Relaxed structures: P-3m1 ThCu2P2(0001) on Pnma LaAsTe(100)

6 cells of ThCu2P2(0001) on 2 of LaAsTe(100), with [11-20] along [010]; the film is strained by +4.6% and −0.3% in the plane and −1.1% along its normal. The learned potential PET-MAD placed the film on the substrate, for up to three pairs of terminations. DFT then relaxed up to 6 Å on each side of the interface, with the rest of the substrate held and the rest of the film rigid, and the same atoms of each slab alone.

The interface (24 As, 48 Cu, 24 La, 48 P, 24 Te and 24 Th atoms), relaxed in r2SCAN+rVV10:
192
Lattice="4.1834 0 0 0 20.7203 0 0 0 64" pbc="T T F"
La 1.04 6.822 7.693
La 1.04 17.182 7.693
Te 3.129 8.959 8.492
Te 3.129 19.319 8.492
As 3.128 4.862 8.791
As 3.128 15.223 8.791
Te 1.052 1.614 10.197
As 1.041 5.607 10.218
Te 1.052 11.975 10.197
As 1.041 15.967 10.218
La 1.034 8.918 11.19
La 1.034 19.278 11.19
La 3.142 3.507 11.604
La 3.142 13.867 11.604
Te 3.133 6.813 12.586
Te 3.133 17.174 12.586
As 3.122 0.432 12.691
As 3.122 10.793 12.691
Te 1.046 3.619 14.09
As 1.046 9.961 14.059
Te 1.046 13.979 14.09
As 1.046 20.321 14.059
La 1.046 6.795 15.125
La 1.046 17.155 15.125
La 3.138 1.615 15.546
La 3.138 11.975 15.546
As 3.138 4.78 16.612
Te 3.138 8.799 16.581
As 3.138 15.141 16.612
Te 3.138 19.159 16.581
Te 1.046 1.561 18.039
As 1.046 5.58 18.008
Te 1.046 11.921 18.039
As 1.046 15.94 18.008
La 1.046 8.745 19.074
La 1.046 19.106 19.074
La 3.138 3.565 19.495
La 3.138 13.925 19.495
Te 3.138 6.741 20.53
Te 3.138 17.102 20.53
As 3.138 0.4 20.561
As 3.138 10.76 20.561
Te 1.046 3.619 21.988
As 1.046 9.961 21.957
Te 1.046 13.979 21.988
As 1.046 20.321 21.957
La 1.046 6.795 23.023
La 1.046 17.155 23.023
La 3.138 1.615 23.444
La 3.138 11.975 23.444
As 3.138 4.78 24.51
Te 3.138 8.799 24.479
As 3.138 15.141 24.51
Te 3.138 19.159 24.479
As 1.046 5.615 25.937
As 1.046 15.937 25.931
Te 1.046 1.624 25.978
Te 1.041 11.863 25.98
La 1.046 19.014 26.887
La 1.042 8.677 27.035
La 3.131 13.95 27.344
La 3.136 3.713 27.412
As 3.137 0.433 28.127
Te 3.14 17.063 28.232
Te 3.134 6.754 28.39
As 3.127 10.71 28.65
As 1.044 20.355 29.595
Te 1.034 14.244 29.813
Te 1.04 3.795 30.093
As 1.03 9.892 30.121
La 3.137 1.562 30.856
La 3.119 12.286 31.078
Cu 1.015 10.623 32.746
Cu 1.015 3.898 32.822
Cu 3.099 7.33 33.063
Cu 1.017 17.716 33.179
P 3.104 9.658 33.346
Cu 3.101 14.32 33.278
P 1.007 6.197 33.401
P 1.014 13.041 33.407
Cu 3.103 0.396 33.485
P 3.106 2.775 33.538
P 3.109 16.596 33.459
P 1.014 20.035 33.498
Th 1.008 8.524 35.131
Th 3.099 5.12 35.163
Th 3.103 11.928 35.199
Th 1.013 15.426 35.227
Th 1.012 1.675 35.283
Th 3.106 18.836 35.277
P 3.12 0.497 36.929
P 1.018 4.005 36.907
P 3.105 7.427 36.881
P 1.019 10.83 36.89
P 3.113 14.262 36.907
P 1.032 17.726 36.943
Cu 3.128 2.837 37.525
Cu 1.031 6.298 37.501
Cu 3.127 9.704 37.5
Cu 1.043 13.132 37.5
Cu 3.143 16.566 37.528
Cu 1.049 20.066 37.522
Cu 2.784 0.693 39.246
Cu 0.693 4.146 39.246
Cu 2.784 7.599 39.246
Cu 0.693 11.053 39.246
Cu 2.784 14.506 39.246
Cu 0.693 17.959 39.246
P 2.787 2.998 39.858
P 0.695 6.451 39.858
P 2.787 9.905 39.858
P 0.695 13.358 39.858
P 2.787 16.811 39.858
P 0.695 20.265 39.858
Th 0.697 1.862 41.569
Th 2.789 5.316 41.569
Th 0.697 8.769 41.569
Th 2.789 12.222 41.569
Th 0.697 15.676 41.569
Th 2.789 19.129 41.569
P 2.787 0.731 43.276
P 0.695 4.184 43.276
P 2.787 7.638 43.276
P 0.695 11.091 43.276
P 2.787 14.545 43.276
P 0.695 17.998 43.276
Cu 2.787 3.038 43.888
Cu 0.695 6.492 43.888
Cu 2.787 9.945 43.888
Cu 0.695 13.398 43.888
Cu 2.787 16.852 43.888
Cu 0.695 20.305 43.888
Cu 2.784 0.693 45.65
Cu 0.693 4.146 45.65
Cu 2.784 7.599 45.65
Cu 0.693 11.053 45.65
Cu 2.784 14.506 45.65
Cu 0.693 17.959 45.65
P 2.787 2.998 46.263
P 0.695 6.451 46.263
P 2.787 9.905 46.263
P 0.695 13.358 46.263
P 2.787 16.811 46.263
P 0.695 20.265 46.263
Th 0.697 1.862 47.973
Th 2.789 5.316 47.973
Th 0.697 8.769 47.973
Th 2.789 12.222 47.973
Th 0.697 15.676 47.973
Th 2.789 19.129 47.973
P 2.787 0.731 49.68
P 0.695 4.184 49.68
P 2.787 7.638 49.68
P 0.695 11.091 49.68
P 2.787 14.545 49.68
P 0.695 17.998 49.68
Cu 2.787 3.038 50.292
Cu 0.695 6.492 50.292
Cu 2.787 9.945 50.292
Cu 0.695 13.398 50.292
Cu 2.787 16.852 50.292
Cu 0.695 20.305 50.292
Cu 2.784 0.693 52.054
Cu 0.693 4.146 52.054
Cu 2.784 7.599 52.054
Cu 0.693 11.053 52.054
Cu 2.784 14.506 52.054
Cu 0.693 17.959 52.054
P 2.786 3.011 52.693
P 0.695 6.464 52.693
P 2.786 9.918 52.693
P 0.695 13.371 52.693
P 2.786 16.825 52.693
P 0.695 20.278 52.693
Th 0.695 1.894 54.387
Th 2.787 5.348 54.387
Th 0.695 8.801 54.387
Th 2.787 12.254 54.387
Th 0.695 15.708 54.387
Th 2.787 19.161 54.387
P 2.785 0.744 56.129
P 0.693 4.197 56.129
P 2.785 7.651 56.129
P 0.693 11.104 56.129
P 2.785 14.558 56.129
P 0.693 18.011 56.129
Cu 2.783 3.063 56.329
Cu 0.691 6.516 56.329
Cu 2.783 9.97 56.329
Cu 0.691 13.423 56.329
Cu 2.783 16.877 56.329
Cu 0.691 20.33 56.329

The strained slab of P-3m1 ThCu2P2(0001) alone (48 Cu, 48 P and 24 Th atoms), relaxed in r2SCAN+rVV10:
120
Lattice="4.1834 0 0 0 20.7203 0 0 0 38.4" pbc="T T F"
Cu 3.022 0.49 7.6
Cu 0.931 3.944 7.6
Cu 3.022 7.397 7.6
Cu 0.931 10.851 7.6
Cu 3.022 14.304 7.6
Cu 0.931 17.757 7.6
P 3.019 2.808 7.859
P 0.927 6.261 7.859
P 3.019 9.714 7.859
P 0.927 13.168 7.859
P 3.019 16.621 7.859
P 0.927 20.074 7.859
Th 0.931 1.671 9.608
Th 3.022 5.125 9.608
Th 0.931 8.578 9.608
Th 3.022 12.031 9.608
Th 0.93 15.485 9.608
Th 3.022 18.938 9.608
P 3.032 0.543 11.318
P 0.941 3.997 11.318
P 3.032 7.45 11.318
P 0.941 10.903 11.318
P 3.032 14.357 11.318
P 0.94 17.81 11.318
Cu 3.056 2.85 11.921
Cu 0.964 6.304 11.921
Cu 3.056 9.757 11.921
Cu 0.964 13.21 11.921
Cu 3.055 16.664 11.921
Cu 0.964 20.117 11.921
Cu 2.66 0.765 13.649
Cu 0.568 4.218 13.649
Cu 2.66 7.672 13.649
Cu 0.568 11.125 13.649
Cu 2.66 14.578 13.649
Cu 0.568 18.032 13.649
P 2.663 3.07 14.261
P 0.571 6.524 14.261
P 2.663 9.977 14.261
P 0.571 13.43 14.261
P 2.663 16.884 14.261
P 0.571 20.337 14.261
Th 0.573 1.935 15.972
Th 2.664 5.388 15.972
Th 0.573 8.841 15.972
Th 2.664 12.295 15.972
Th 0.573 15.748 15.972
Th 2.664 19.201 15.972
P 2.663 0.803 17.679
P 0.571 4.257 17.679
P 2.663 7.71 17.679
P 0.571 11.164 17.679
P 2.663 14.617 17.679
P 0.571 18.07 17.679
Cu 2.663 3.111 18.291
Cu 0.571 6.564 18.291
Cu 2.663 10.017 18.291
Cu 0.571 13.471 18.291
Cu 2.663 16.924 18.291
Cu 0.571 20.377 18.291
Cu 2.66 0.765 20.053
Cu 0.568 4.218 20.053
Cu 2.66 7.672 20.053
Cu 0.568 11.125 20.053
Cu 2.66 14.578 20.053
Cu 0.568 18.032 20.053
P 2.663 3.07 20.666
P 0.571 6.524 20.666
P 2.663 9.977 20.666
P 0.571 13.43 20.666
P 2.663 16.884 20.666
P 0.571 20.337 20.666
Th 0.573 1.935 22.376
Th 2.664 5.388 22.376
Th 0.573 8.841 22.376
Th 2.664 12.295 22.376
Th 0.573 15.748 22.376
Th 2.664 19.201 22.376
P 2.663 0.803 24.083
P 0.571 4.257 24.083
P 2.663 7.71 24.083
P 0.571 11.164 24.083
P 2.663 14.617 24.083
P 0.571 18.07 24.083
Cu 2.663 3.111 24.695
Cu 0.571 6.564 24.695
Cu 2.663 10.017 24.695
Cu 0.571 13.471 24.695
Cu 2.663 16.924 24.695
Cu 0.571 20.377 24.695
Cu 2.66 0.765 26.457
Cu 0.568 4.218 26.457
Cu 2.66 7.672 26.457
Cu 0.568 11.125 26.457
Cu 2.66 14.578 26.457
Cu 0.568 18.032 26.457
P 2.662 3.083 27.096
P 0.57 6.537 27.096
P 2.662 9.99 27.096
P 0.57 13.444 27.096
P 2.662 16.897 27.096
P 0.57 20.35 27.096
Th 0.571 1.967 28.79
Th 2.662 5.42 28.79
Th 0.571 8.873 28.79
Th 2.662 12.327 28.79
Th 0.571 15.78 28.79
Th 2.662 19.233 28.79
P 2.66 0.816 30.532
P 0.569 4.27 30.532
P 2.66 7.723 30.532
P 0.569 11.177 30.532
P 2.66 14.63 30.532
P 0.569 18.083 30.532
Cu 2.659 3.135 30.732
Cu 0.567 6.589 30.732
Cu 2.659 10.042 30.732
Cu 0.567 13.495 30.732
Cu 2.659 16.949 30.732
Cu 0.567 20.402 30.732
